Relaxed structures from a DFT study of these cases:
- tetrakis(dimethylamido)titanium adsorbed on a full inhibitor layer of bis(dimethylamino)dimethylsilane (bound by SiMe2(NMe2)2 + H* → SiC4H12N* + C2H7N; 2.1 per nm²) on amorphous SiO2 with 4.1 OH per nm²
- the reaction O-H* + Ti(NMe2)4 → O-Ti(NMe2)3* + HNMe2 (Ti(NMe2)4 = tetrakis(dimethylamido)titanium) at a full inhibitor layer of bis(dimethylamino)dimethylsilane (bound by SiMe2(NMe2)2 + H* → SiC4H12N* + C2H7N; 2.1 per nm²) on amorphous SiO2 with 4.1 OH per nm²
- the reaction O-[C4H12NSi]* + Ti(NMe2)4 → O-Ti(NMe2)3* + [C4H12NSi]NMe2 (Ti(NMe2)4 = tetrakis(dimethylamido)titanium) at a full inhibitor layer of bis(dimethylamino)dimethylsilane (bound by SiMe2(NMe2)2 + H* → SiC4H12N* + C2H7N; 2.1 per nm²) on amorphous SiO2 with 4.1 OH per nm²
- tetrakis(dimethylamido)titanium adsorbed on a full inhibitor layer of bis(dimethylamino)dimethylsilane (bound by SiMe2(NMe2)2 + H* → SiC4H12N* + C2H7N; 2.1 per nm²), less one molecule per cell, on amorphous SiO2 with 4.1 OH per nm²
- the reaction O-H* + Ti(NMe2)4 → O-Ti(NMe2)3* + HNMe2 (Ti(NMe2)4 = tetrakis(dimethylamido)titanium) at a full inhibitor layer of bis(dimethylamino)dimethylsilane (bound by SiMe2(NMe2)2 + H* → SiC4H12N* + C2H7N; 2.1 per nm²), less one molecule per cell, on amorphous SiO2 with 4.1 OH per nm²
- the reaction O-[C4H12NSi]* + Ti(NMe2)4 → O-Ti(NMe2)3* + [C4H12NSi]NMe2 (Ti(NMe2)4 = tetrakis(dimethylamido)titanium) at a full inhibitor layer of bis(dimethylamino)dimethylsilane (bound by SiMe2(NMe2)2 + H* → SiC4H12N* + C2H7N; 2.1 per nm²), less one molecule per cell, on amorphous SiO2 with 4.1 OH per nm²

They can include metastable forms and reference structures, such as a clean host or a free molecule. Learned potentials proposed many of the starting structures, and made any amorphous part.

A slab (C12H45N3O60Si32), relaxed in r2SCAN+rVV10 with the first 34 atoms held:
152
Lattice="12.0481 0 0 -0.1842 12.0409 0 0 0 27.5" pbc="T T F"
H 6.495 8.504 6
H 1.397 2.37 6.221
H 5.891 4.253 6.189
H 11.44 11.547 6.235
O 0.269 11.591 6.618
O 0.771 2.226 6.933
O 8.161 3.645 7.092
H 10.633 4.226 7.212
Si 6.606 3.958 7.436
Si 6.571 8.685 7.449
Si 0.771 0.764 7.654
O 7.192 10.182 7.743
H 2.94 4.14 7.884
Si 9.444 3.98 8.027
O 5.941 2.668 8.148
O 7.549 7.546 8.092
O 5.076 8.57 8.086
O 2.237 0.405 8.21
O 6.488 5.182 8.481
O 9.145 0.083 8.704
O 11.695 0.874 8.784
O 9.067 5.368 8.81
O 3.884 10.753 8.875
O 9.703 2.679 8.951
Si 7.654 6.183 8.968
Si 7.948 10.878 9
Si 3.326 0.06 9.347
Si 10.2 1.178 9.301
Si 4.285 9.267 9.312
O 8.806 9.659 9.647
O 2.968 8.441 9.835
O 6.863 11.426 10.101
O 5.329 9.28 10.562
O 2.308 11.819 10.685
Si 3.021 4.299 9.334
O 3.03 5.894 9.471
O 4.477 1.161 9.663
Si 5.37 2.512 9.667
O 4.389 3.742 9.994
O 1.81 3.61 10.165
O 7.318 6.459 10.523
Si 2.852 7.025 10.58
O 6.561 2.63 10.784
O 10.337 1.069 10.901
Si 9.191 9.478 11.215
O 1.409 6.797 11.282
O 10.674 10.021 11.451
O 11.744 3.23 11.556
O 4.132 7.042 11.591
Si 1.311 3.317 11.682
O 9.013 7.969 11.741
Si 7.091 11.487 11.707
Si 10.495 2.294 11.946
O 9.079 3.144 11.865
Si 4.971 8.408 11.923
O 7.97 0.851 12.026
Si 7.608 2.415 12.004
Si 7.671 7.085 11.966
Si 2.005 0.301 12.132
O 8.15 10.343 12.107
O 1.996 1.935 12.221
O 0.302 11.863 12.312
O 6.409 7.966 12.518
O 1.662 4.588 12.655
Si 1.134 6.134 12.744
Si 11.431 10.62 12.745
O 5.846 11.361 12.728
O 3.994 9.266 12.878
O 7.975 5.957 13.059
O 0.322 9.401 13.234
O 11.652 6.192 13.291
O 2.721 11.612 13.265
O 10.778 1.774 13.436
O 7.075 2.763 13.491
H 9.335 3.856 13.62
H 4.967 5.56 13.604
O 1.904 7.177 13.744
O 10.348 11.205 13.815
Si 3.359 10.289 13.967
Si 1.127 8.506 14.32
H 7.905 10.272 14.305
H 4.944 4.006 14.429
Si 5.934 11.334 14.388
Si 10.288 0.649 14.497
O 9.302 4.219 14.515
Si 8.547 5.657 14.55
C 4.739 5.07 14.554
H 3.667 5.195 14.729
O 8.73 0.982 14.766
Si 7.381 1.889 14.864
Si 11.282 6.525 14.872
O 2.271 9.497 14.887
O 7.133 10.368 14.874
O 4.539 10.752 14.946
O 6.199 0.791 14.963
O 9.68 6.752 14.977
H 5.889 8.171 15.167
O -0.014 7.927 15.313
O 7.364 5.609 15.63
O 11.869 5.351 15.777
O 11.123 0.706 15.855
Si 5.719 5.834 15.93
C 5.473 7.663 16.039
H 7.51 3.727 16.136
H 4.408 7.902 16.097
O 7.3 2.785 16.188
H 10.487 9.685 16.24
H 1.578 3.14 16.523
H 4.142 3.536 16.606
H 8.985 10.493 16.682
H 5.957 8.103 16.914
H 1.143 10.948 16.857
C 10.016 10.312 16.999
H 2.551 6.038 17.127
H 0.019 2.631 17.153
C 0.859 3.304 17.33
Si 0.307 5.068 17.345
Si 10.972 11.882 17.29
N 5.347 5.059 17.405
C 4.602 3.826 17.549
H 10.011 3.636 17.618
H 9.062 5.133 17.636
H 1.409 7.284 17.633
H 1.479 0.443 17.7
C 0.714 11.561 17.654
H 8.503 0.45 17.768
C 1.689 6.238 17.77
H 5.249 3 17.871
H 9.974 9.733 17.926
C 9.812 4.546 18.188
H 1.331 3.027 18.274
H 3.803 3.947 18.292
N 11.03 5.305 18.409
H 6.554 6.389 18.501
H 10.081 7.199 18.547
N 10.435 0.736 18.554
C 8.992 0.867 18.649
C 5.97 5.478 18.644
H 0.85 11.022 18.594
H 8.688 1.917 18.717
H 2.022 6.106 18.802
H 6.649 4.704 19.03
H 9.357 4.255 19.143
C 10.773 6.55 19.105
H 11.698 7.101 19.27
H 5.217 5.677 19.418
H 8.601 0.345 19.533
H 0.154 1.149 19.604
C 11.131 1.332 19.674
H 10.979 2.418 19.716
H 10.32 6.352 20.084
H 10.777 0.909 20.625

A slab (C20H69N7O60Si32Ti), relaxed in r2SCAN+rVV10 with the first 34 atoms held:
189
Lattice="12.0481 0 0 -0.1842 12.0409 0 0 0 32.5" pbc="T T F"
H 6.495 8.504 6
H 1.397 2.37 6.221
H 5.891 4.253 6.189
H 11.44 11.547 6.236
O 0.269 11.591 6.618
O 0.771 2.226 6.933
O 8.161 3.645 7.092
H 10.633 4.226 7.212
Si 6.606 3.958 7.436
Si 6.571 8.685 7.449
Si 0.771 0.764 7.654
O 7.192 10.182 7.744
H 2.94 4.14 7.884
Si 9.444 3.98 8.027
O 5.941 2.668 8.148
O 7.549 7.546 8.092
O 5.076 8.57 8.086
O 2.237 0.405 8.21
O 6.488 5.182 8.481
O 9.145 0.083 8.704
O 11.695 0.874 8.784
O 9.067 5.368 8.81
O 3.884 10.753 8.875
O 9.703 2.679 8.951
Si 7.654 6.183 8.968
Si 7.948 10.878 9.001
Si 3.326 0.06 9.347
Si 10.2 1.178 9.301
Si 4.285 9.267 9.312
O 8.806 9.659 9.647
O 2.968 8.441 9.835
O 6.863 11.426 10.101
O 5.329 9.28 10.562
O 2.308 11.819 10.685
Si 3.002 4.3 9.338
O 3.017 5.896 9.479
O 4.483 1.16 9.667
Si 5.369 2.519 9.665
O 4.367 3.733 9.995
O 1.777 3.628 10.17
O 7.346 6.455 10.531
Si 2.844 7.026 10.59
O 6.588 2.681 10.745
O 10.357 1.083 10.909
Si 9.2 9.502 11.215
O 1.409 6.777 11.315
O 10.685 10.062 11.412
O 4.128 7.044 11.599
O 11.785 3.186 11.69
Si 1.35 3.315 11.708
Si 7.098 11.506 11.703
O 9.034 7.99 11.75
O 9.122 3.138 11.921
Si 4.98 8.405 11.914
O 7.965 0.882 11.964
Si 10.518 2.245 12.033
Si 7.626 2.447 11.973
Si 7.694 7.098 11.968
Si 2.027 0.325 12.125
O 8.161 10.367 12.107
O 2.088 1.952 12.208
O 0.304 11.948 12.31
O 6.424 7.976 12.496
O 1.757 4.578 12.673
Si 11.457 10.667 12.696
O 5.858 11.396 12.734
Si 1.195 6.106 12.789
O 4.026 9.287 12.865
O 7.983 5.988 13.088
O 0.443 9.471 13.074
O 2.749 11.633 13.244
O 7.031 2.806 13.433
O 11.747 6.057 13.436
O 10.751 1.708 13.538
H 9.351 3.866 13.7
O 1.942 7.204 13.745
O 10.368 11.172 13.793
Si 3.387 10.315 13.94
H 5.05 4.929 14.15
Si 1.163 8.576 14.213
Si 5.917 11.396 14.392
H 7.949 10.441 14.468
Si 10.187 0.557 14.584
O 8.601 0.942 14.619
O 9.287 4.253 14.585
Si 8.567 5.713 14.577
H 5.646 8.007 14.661
Si 7.319 1.915 14.792
O 2.3 9.523 14.845
O 6.093 0.871 14.935
H 0.886 1.558 14.891
Si 11.33 6.62 14.932
O 7.103 10.445 14.926
O 4.535 10.786 14.95
O 9.726 6.787 14.955
H 2.614 1.325 15.199
C 4.776 4.919 15.21
O -0.052 8.094 15.15
H 3.727 5.219 15.28
C 1.689 1.745 15.604
H 4.862 3.888 15.557
H 1.829 2.827 15.663
O 7.429 5.723 15.709
C 5.49 7.851 15.726
H 10.288 9.907 15.784
H 7.641 3.737 16.013
H 4.452 8.104 15.956
O 10.726 0.437 16.058
O 7.286 2.844 16.103
O 11.934 5.716 16.122
H 8.797 8.998 16.11
Si 5.851 6.1 16.163
H 6.137 8.566 16.235
H 0.305 10.855 16.262
H 11.767 3.016 16.436
C 9.697 9.436 16.562
H 2.193 7.807 17.019
H 10.278 8.593 16.969
H 1.885 10.64 17.035
H 4.586 1.283 17.143
C 0.917 11.135 17.118
Si 1.354 0.928 17.243
H 10.253 2.617 17.204
H 3.624 2.767 17.193
H 9.783 5.341 17.348
C 11.311 2.799 17.399
H 2.809 5.156 17.469
H 7.097 11.605 17.548
Si 0.529 6.065 17.619
H 0.684 8.556 17.553
N 9.36 10.362 17.607
H 6.624 1.198 17.727
H 1.677 3.824 17.741
C 1.362 7.724 17.726
C 3.915 1.89 17.768
H 5.961 3.868 17.854
N 5.666 5.947 17.857
Ti 10.222 0.073 18.017
H 11.397 3.682 18.03
C 1.896 4.858 17.994
H 0.439 10.732 18.012
N 11.956 1.643 18.088
H 7.64 9.286 18.145
C 7.256 0.44 18.194
N 2.759 1.145 18.223
H 5.337 7.989 18.252
N 8.591 0.967 18.397
H 8.071 3.001 18.442
C 9.863 5.721 18.365
H 9.228 6.615 18.442
H 4.49 2.239 18.631
C 5.841 4.693 18.555
C 8.561 9.677 18.604
N 11.243 5.999 18.702
H 1.793 7.839 18.726
C 5.525 7.056 18.778
H 3.705 11.503 18.854
H 9.447 4.96 19.038
H 9.1 8.813 19.023
C 8.527 2.238 19.081
H 2.13 4.891 19.064
C 3.125 0.165 19.225
H 6.784 0.165 19.151
H 4.974 4.476 19.193
H 6.729 4.719 19.203
H 11.356 9.673 19.236
H 9.516 2.597 19.369
H 6.425 7.187 19.398
H 8.284 10.337 19.424
C 0.231 2.005 19.488
H 0.96 2.816 19.537
H 4.682 6.877 19.46
H 2.078 11.616 19.538
N 10.532 11.516 19.834
H 0.63 1.141 20.015
H 7.922 2.163 19.999
H 11.375 2.318 20.012
H 3.536 0.656 20.117
C 11.427 6.321 20.102
C 11.26 10.303 20.123
H 0.424 6.553 20.317
H 10.827 7.192 20.399
H 0.227 10.493 20.516
H 11.133 5.48 20.747
H 9.712 0.986 20.903
H 10.741 9.708 20.891
C 10.291 0.081 21.073
H 11.141 0.347 21.725
H 9.475 11.428 21.653

A slab (C14H51N5O60Si31Ti), relaxed in r2SCAN+rVV10 with the first 34 atoms held:
162
Lattice="12.0481 0 0 -0.1842 12.0409 0 0 0 32.5" pbc="T T F"
H 6.495 8.504 6
H 1.397 2.37 6.221
H 5.891 4.253 6.189
H 11.44 11.547 6.236
O 0.269 11.591 6.618
O 0.771 2.226 6.933
O 8.161 3.645 7.092
H 10.633 4.226 7.212
Si 6.606 3.958 7.436
Si 6.571 8.685 7.449
Si 0.771 0.764 7.654
O 7.192 10.182 7.744
H 2.94 4.14 7.884
Si 9.444 3.98 8.027
O 5.941 2.668 8.148
O 7.549 7.546 8.092
O 5.076 8.57 8.086
O 2.237 0.405 8.21
O 6.488 5.182 8.481
O 9.145 0.083 8.704
O 11.695 0.874 8.784
O 9.067 5.368 8.81
O 3.884 10.753 8.875
O 9.703 2.679 8.951
Si 7.654 6.183 8.968
Si 7.948 10.878 9.001
Si 3.326 0.06 9.347
Si 10.2 1.178 9.301
Si 4.285 9.267 9.312
O 8.806 9.659 9.647
O 2.968 8.441 9.835
O 6.863 11.426 10.101
O 5.329 9.28 10.562
O 2.308 11.819 10.685
Si 3.024 4.3 9.335
O 3.033 5.896 9.474
O 4.477 1.162 9.663
Si 5.373 2.512 9.669
O 4.392 3.743 9.994
O 1.812 3.616 10.168
O 7.306 6.466 10.518
Si 2.853 7.026 10.583
O 6.562 2.63 10.789
O 10.341 1.069 10.899
Si 9.188 9.475 11.217
O 1.411 6.793 11.29
O 10.67 10.015 11.457
O 11.748 3.234 11.557
O 4.128 7.046 11.6
Si 1.314 3.319 11.684
O 9.003 7.965 11.745
Si 7.092 11.489 11.706
Si 10.5 2.292 11.946
O 9.085 3.145 11.86
Si 4.965 8.414 11.925
O 7.977 0.85 12.02
Si 7.615 2.414 12.005
Si 7.654 7.088 11.962
Si 2.003 0.304 12.131
O 8.146 10.341 12.108
O 2 1.938 12.221
O 0.3 11.867 12.301
O 6.402 7.976 12.522
O 1.674 4.585 12.665
Si 11.437 10.621 12.744
O 5.845 11.371 12.728
Si 1.146 6.131 12.753
O 3.99 9.275 12.878
O 7.928 5.944 13.048
O 0.352 9.405 13.203
O 11.669 6.168 13.315
O 2.718 11.62 13.269
O 10.785 1.77 13.43
O 7.095 2.754 13.499
H 9.354 3.876 13.598
H 4.959 5.488 13.768
O 1.91 7.179 13.754
O 10.37 11.196 13.83
Si 3.358 10.298 13.969
Si 1.133 8.52 14.31
H 7.902 10.269 14.291
Si 5.938 11.333 14.387
Si 10.328 0.649 14.519
O 9.331 4.251 14.488
Si 8.546 5.67 14.523
H 4.979 3.953 14.632
C 4.761 5.018 14.736
O 8.755 0.963 14.765
Si 7.412 1.871 14.866
H 3.693 5.129 14.933
Si 11.247 6.566 14.864
O 9.649 6.814 14.896
O 2.275 9.504 14.892
O 7.127 10.347 14.858
O 4.539 10.761 14.948
O 6.22 0.784 14.974
H 5.882 8.132 15.184
O -0.027 7.953 15.289
O 7.416 5.604 15.656
H 2.066 3.442 15.827
O 11.167 0.713 15.86
O 11.699 5.427 15.883
Si 5.794 5.829 16.046
H 7.581 3.713 16.122
C 5.55 7.662 16.111
O 7.334 2.78 16.184
H 9.705 9.08 16.214
H 2.533 6.438 16.297
H 4.497 7.913 16.262
H 0.576 2.67 16.38
H 8.956 10.629 16.633
C 1.373 3.359 16.671
H 1.411 11.421 16.725
H 4.287 3.552 16.916
H 6.12 8.132 16.916
C 9.504 9.772 17.04
Si 0.673 5.017 17.107
C 2.033 6.286 17.256
H 2.638 0.65 17.377
H 1.92 2.909 17.502
Ti 11.218 0.012 17.628
N 5.552 5.092 17.568
H 9.943 5.596 17.65
H 1.647 7.253 17.588
H 11.595 8.283 17.727
H 8.824 9.268 17.743
N 10.723 10.199 17.699
C 1.769 11.877 17.655
C 4.836 3.857 17.805
H 2.804 5.969 17.964
H 5.518 3.04 18.074
H 8.945 2.602 18.19
H 10.718 2.602 18.176
H 2.353 11.112 18.187
C 11.407 9.135 18.391
N 0.841 0.312 18.455
N 11.743 4.963 18.52
H 6.896 6.423 18.489
H 4.112 3.979 18.625
C 10.402 5.493 18.633
N 9.839 0.748 18.68
C 9.837 2.196 18.687
C 6.347 5.504 18.707
H 7.754 0.495 18.847
H 0.313 9.491 18.783
H 7.083 4.734 18.982
H 10.382 6.476 19.126
H 9.771 4.821 19.227
H 10.807 8.769 19.237
C 8.688 0.181 19.337
H 8.555 11.134 19.323
H 1.924 1.777 19.519
H 5.716 5.69 19.586
C 1.241 0.931 19.692
H 9.862 2.581 19.718
H 1.338 4.342 19.669
C 0.331 4.746 19.801
H 0.366 1.3 20.228
H 1.77 0.22 20.343
H 8.632 0.508 20.385
H 11.814 4.025 20.405
H 0.417 5.675 20.385

A slab (C16H58N6O60Si31Ti), relaxed in r2SCAN+rVV10 with the first 34 atoms held:
172
Lattice="12.0481 0 0 -0.1842 12.0409 0 0 0 30" pbc="T T F"
H 6.495 8.504 6
H 1.397 2.37 6.221
H 5.891 4.253 6.189
H 11.44 11.547 6.236
O 0.269 11.591 6.618
O 0.771 2.226 6.933
O 8.161 3.645 7.092
H 10.633 4.226 7.212
Si 6.606 3.958 7.436
Si 6.571 8.685 7.449
Si 0.771 0.764 7.654
O 7.192 10.182 7.744
H 2.94 4.14 7.884
Si 9.444 3.98 8.027
O 5.941 2.668 8.148
O 7.549 7.546 8.092
O 5.076 8.57 8.086
O 2.237 0.405 8.21
O 6.488 5.182 8.481
O 9.145 0.083 8.704
O 11.695 0.874 8.784
O 9.067 5.368 8.81
O 3.884 10.753 8.875
O 9.703 2.679 8.951
Si 7.654 6.183 8.968
Si 7.948 10.878 9.001
Si 3.326 0.06 9.346
Si 10.2 1.178 9.301
Si 4.285 9.267 9.312
O 8.806 9.659 9.647
O 2.968 8.441 9.835
O 6.863 11.426 10.101
O 5.329 9.28 10.562
O 2.308 11.819 10.685
Si 3.021 4.295 9.329
O 3.017 5.89 9.466
O 4.472 1.164 9.661
Si 5.366 2.513 9.662
O 4.391 3.747 9.991
O 1.815 3.583 10.145
O 7.32 6.455 10.525
Si 2.848 7.022 10.575
O 6.557 2.624 10.771
O 10.34 1.077 10.899
Si 9.187 9.488 11.225
O 1.398 6.789 11.269
O 11.74 3.258 11.529
O 10.655 10.042 11.531
O 4.129 7.033 11.583
Si 1.31 3.307 11.662
O 9.01 7.974 11.734
Si 7.086 11.492 11.706
O 9.061 3.164 11.828
Si 10.483 2.327 11.915
Si 4.968 8.399 11.918
O 7.962 0.858 12.037
Si 7.598 2.423 11.994
Si 7.669 7.09 11.965
Si 2.005 0.279 12.143
O 8.14 10.35 12.108
O 1.965 1.917 12.218
O 0.319 11.812 12.371
O 6.405 7.964 12.516
O 1.701 4.578 12.625
Si 1.163 6.122 12.735
O 5.833 11.359 12.718
Si 11.399 10.622 12.846
O 3.989 9.255 12.87
O 7.983 5.975 13.068
O 11.705 6.116 13.346
O 2.749 11.606 13.267
O 10.757 1.824 13.403
O 0.21 9.361 13.383
O 7.059 2.792 13.471
H 9.31 3.859 13.581
O 1.931 7.185 13.71
O 10.347 11.273 13.917
Si 3.369 10.274 13.97
Si 1.136 8.467 14.37
H 7.999 10.43 14.42
Si 5.94 11.335 14.375
Si 10.299 0.75 14.534
O 9.302 4.212 14.481
Si 8.58 5.665 14.542
O 8.732 1.068 14.805
O 6.192 0.8 14.926
Si 7.349 1.929 14.854
Si 11.318 6.441 14.922
H 4.977 7.371 14.879
O 2.28 9.483 14.889
O 7.148 10.383 14.867
O 4.565 10.715 14.946
O 9.729 6.745 14.967
H 1.391 2.735 15.059
H 4.454 5.705 15.102
H 2.505 4.083 15.303
O 0.106 7.767 15.412
C 4.766 6.608 15.633
O 7.427 5.607 15.651
O 11.199 0.884 15.843
C 1.859 3.367 15.817
O 11.714 5.207 15.853
H 7.312 3.806 16.065
O 7.2 2.847 16.159
H 3.926 6.968 16.231
H 11.259 1.766 16.33
H 2.502 2.731 16.431
H 7.176 8.616 16.374
H 9.775 9.019 16.394
Si 6.295 6.345 16.65
H 11.059 10.197 16.725
Si 0.566 4.238 16.816
H 9.36 10.671 16.867
C 10.064 9.856 17.046
H 9.75 4.147 17.113
C 7.065 7.926 17.214
H 7.199 11.984 17.244
H 4.097 4.637 17.295
N 11.503 3.032 17.445
H 8.06 7.786 17.642
H 5.173 3.325 17.803
H 1.887 6.089 17.779
C 10.191 3.515 17.882
N 5.986 5.274 17.944
H 8.886 0.424 18.042
H 9.52 2.667 18.044
C 4.866 4.358 18.014
H 6.444 8.424 17.963
H 1.002 1.758 18.116
H 10.588 7.452 18.092
C 7.823 0.215 18.213
C 1.262 5.288 18.182
H -0.094 8.531 18.391
N 10.057 9.469 18.441
H 7.352 1.156 18.537
C 0.043 2.149 18.461
H 11.429 1.296 18.636
H 5.527 10.666 18.573
C 10.911 8.33 18.682
H 7.38 3.921 18.778
H 10.25 4.084 18.822
H 7.882 5.619 18.788
H 0.456 5.759 18.751
H 1.874 4.709 18.876
C 7.024 4.953 18.905
H 4.415 4.381 19.014
N 7.469 11.205 19.193
H 0.196 2.666 19.418
C 6.081 10.943 19.482
H 10.899 8.05 19.738
H 7.891 7.847 19.834
Ti 9.076 10.393 19.818
H 6.657 5.058 19.934
H 5.583 11.831 19.902
H 5.989 10.131 20.205
H -0.134 10.621 20.469
H 0.321 0.325 20.605
N 10.157 11.75 20.643
H 10.394 1.81 20.893
C 8.078 7.914 20.908
C 11.552 11.533 20.949
H 8.782 1.067 20.969
C 9.832 0.926 21.233
H 8.722 7.065 21.189
N 8.687 9.182 21.242
H 7.115 7.775 21.422
H 11.718 11.435 22.034
H 9.906 0.906 22.332
C 8.945 9.311 22.656
H 9.408 10.275 22.869
H 9.618 8.517 23.017
H 8.018 9.238 23.242

A slab (C16H58N6O60Si31Ti), relaxed in r2SCAN+rVV10 with the first 34 atoms held:
172
Lattice="12.0481 0 0 -0.1842 12.0409 0 0 0 30" pbc="T T F"
H 6.495 8.504 6
H 1.397 2.37 6.221
H 5.891 4.253 6.189
H 11.44 11.547 6.236
O 0.269 11.591 6.618
O 0.771 2.226 6.933
O 8.161 3.645 7.092
H 10.633 4.226 7.212
Si 6.606 3.958 7.436
Si 6.571 8.685 7.449
Si 0.771 0.764 7.654
O 7.192 10.182 7.744
H 2.94 4.14 7.884
Si 9.444 3.98 8.027
O 5.941 2.668 8.148
O 7.549 7.546 8.092
O 5.076 8.57 8.086
O 2.237 0.405 8.21
O 6.488 5.182 8.481
O 9.145 0.083 8.704
O 11.695 0.874 8.784
O 9.067 5.368 8.81
O 3.884 10.753 8.875
O 9.703 2.679 8.951
Si 7.654 6.183 8.968
Si 7.948 10.878 9.001
Si 3.326 0.06 9.346
Si 10.2 1.178 9.301
Si 4.285 9.267 9.312
O 8.806 9.659 9.647
O 2.968 8.441 9.835
O 6.863 11.426 10.101
O 5.329 9.28 10.562
O 2.308 11.819 10.685
Si 3.02 4.293 9.33
O 3.004 5.887 9.474
O 4.472 1.164 9.661
Si 5.367 2.512 9.664
O 4.391 3.747 9.991
O 1.813 3.575 10.142
O 7.308 6.463 10.518
Si 2.846 7.025 10.579
O 6.555 2.615 10.779
O 10.339 1.076 10.899
Si 9.19 9.481 11.223
O 1.399 6.807 11.283
O 11.737 3.256 11.53
O 10.657 10.037 11.526
O 4.129 7.031 11.585
Si 1.307 3.307 11.659
O 9.008 7.966 11.732
Si 7.092 11.485 11.707
O 9.058 3.157 11.838
Si 10.482 2.322 11.92
Si 4.964 8.401 11.917
O 7.971 0.849 12.039
Si 7.597 2.411 12.002
Si 7.657 7.093 11.959
Si 2.008 0.283 12.144
O 8.146 10.342 12.108
O 1.966 1.921 12.22
O 0.319 11.818 12.365
O 6.402 7.976 12.516
O 1.693 4.583 12.615
Si 1.158 6.126 12.741
O 5.848 11.344 12.727
Si 11.405 10.623 12.837
O 3.973 9.257 12.856
O 7.948 5.96 13.05
O 11.697 6.125 13.343
O 2.75 11.613 13.273
O 10.763 1.819 13.408
O 0.232 9.364 13.356
O 7.057 2.762 13.483
H 9.301 3.874 13.574
O 1.926 7.176 13.733
O 10.356 11.266 13.916
Si 3.368 10.272 13.966
Si 1.133 8.475 14.367
H 8 10.362 14.418
Si 5.962 11.301 14.383
Si 10.321 0.742 14.542
O 9.283 4.229 14.474
Si 8.558 5.68 14.523
O 8.76 1.075 14.839
Si 7.36 1.911 14.871
Si 11.276 6.482 14.902
O 9.689 6.794 14.906
O 2.279 9.487 14.89
O 7.152 10.324 14.872
O 4.578 10.689 14.936
O 6.228 0.757 14.956
H 1.474 2.954 15.008
H 5.465 7.954 15.128
H 4.566 6.438 15.204
H 2.465 4.392 15.277
O 0.072 7.801 15.398
O 7.42 5.632 15.65
O 11.249 0.854 15.837
C 1.89 3.608 15.778
C 5.072 7.195 15.809
O 11.61 5.259 15.871
H 7.269 3.808 16.048
O 7.176 2.848 16.159
H 11.361 1.733 16.314
H 3.828 0.339 16.389
H 2.594 3.02 16.368
H 4.334 7.682 16.449
H 7.814 8.57 16.691
Si 0.537 4.339 16.808
Si 6.505 6.502 16.762
H 2.156 0.25 16.991
H 9.714 3.914 16.981
H 4.082 5.062 17.201
C 3.193 0.44 17.276
H 11.784 10.374 17.25
N 11.576 3.041 17.42
C 7.633 7.804 17.449
H 1.257 9.507 17.503
H 3.28 1.491 17.601
H 5.006 3.591 17.565
H 8.605 7.395 17.735
C 10.194 3.362 17.787
H 1.704 6.283 17.781
H 9.63 2.437 17.941
C 4.793 4.617 17.897
H 5.485 11.462 17.88
N 5.996 5.422 17.982
C 0.32 9.804 17.989
H 1.23 2.093 18.233
C 1.161 5.423 18.183
H 11.808 8.884 18.221
H 7.2 8.294 18.322
N 3.42 11.593 18.331
C 0.181 2.262 18.479
H 11.758 1.28 18.573
H 10.138 3.951 18.713
C 4.812 11.775 18.692
H 7.224 3.893 18.787
H 0.327 5.815 18.772
H 4.82 8.862 18.756
H 5.223 0.787 18.924
H 4.308 4.557 18.881
H 1.834 4.894 18.861
H 4.016 7.29 18.897
C 6.92 4.929 18.987
H 7.819 5.547 19.021
N 0.591 10.598 19.173
H 10.68 11.377 19.272
C 4.28 8.208 19.444
H 0.129 2.767 19.453
H 5.067 11.18 19.578
Ti 2.437 10.646 19.662
C 11.445 10.913 19.914
H 6.458 4.96 19.982
N 3.111 8.872 19.963
H 2.554 1.392 20.207
H 4.975 7.906 20.245
H 2.017 7.088 20.273
H 10.985 10.01 20.349
H 11.675 11.599 20.731
C 2.319 8.002 20.804
H 1.407 8.508 21.138
C 2.648 1.049 21.24
N 2.485 11.645 21.297
H 3.566 1.491 21.659
H 2.874 7.689 21.703
H 1.801 1.461 21.81
C 2.628 11.159 22.648
H 2.658 10.069 22.664
H 3.554 11.528 23.116
H 1.793 11.487 23.285
